Relaxed crystal structures

NaBiO2 (C2/c), relaxed in PBE:
{"group": "C2/c", "cell": {"a": 7.372, "b": 7.339, "c": 5.978, "beta": 127}, "sites": [["Na", "4e", 0, 0.6264, 0.25], ["Bi", "4e", 0, 0.1141, 0.25], ["O", "8f", 0.2134, 0.9202, 0.2455]]}

MgZnO2 (I41/amd), relaxed in PBE:
{"group": "I4_1/amd", "origin": 1, "cell": {"a": 4.283, "c": 8.627}, "sites": [["Zn", "4a", 0, 0, 0], ["Mg", "4b", 0, 0, 0.5], ["O", "8e", 0, 0, 0.2544]]}

NaGaO2 (I-42d), relaxed in HSE06:
{"group": "I-42d", "cell": {"a": 5.134, "c": 7.916}, "sites": [["Ga", "4a", 0, 0, 0], ["Na", "4b", 0, 0, 0.5], ["O", "8d", 0.1731, 0.25, 0.125]]}

LiGaO2 (I41/amd), relaxed in HSE06:
{"group": "I4_1/amd", "origin": 1, "cell": {"a": 4.017, "c": 8.568}, "sites": [["Ga", "4a", 0, 0, 0], ["Li", "4b", 0, 0, 0.5], ["O", "8e", 0, 0, 0.2273]]}

BaZnO2 (P3121), relaxed in PBE:
{"group": "P3_121", "cell": {"a": 5.935, "c": 6.79}, "sites": [["Zn", "3a", 0.415, 0, "1/3"], ["Ba", "3b", 0.3454, 0, "5/6"], ["O", "6c", 0.4203, 0.299, 0.211]]}

LiLuO2 (I41/amd), relaxed in PBE:
{"group": "I4_1/amd", "origin": 1, "cell": {"a": 4.376, "c": 10.196}, "sites": [["Lu", "4a", 0, 0, 0], ["Li", "4b", 0, 0, 0.5], ["O", "8e", 0, 0, 0.2228]]}

LiYO2 (I41/amd), relaxed in PBE:
{"group": "I4_1/amd", "origin": 1, "cell": {"a": 4.436, "c": 10.58}, "sites": [["Y", "4a", 0, 0, 0], ["Li", "4b", 0, 0, 0.5], ["O", "8e", 0, 0, 0.2199]]}
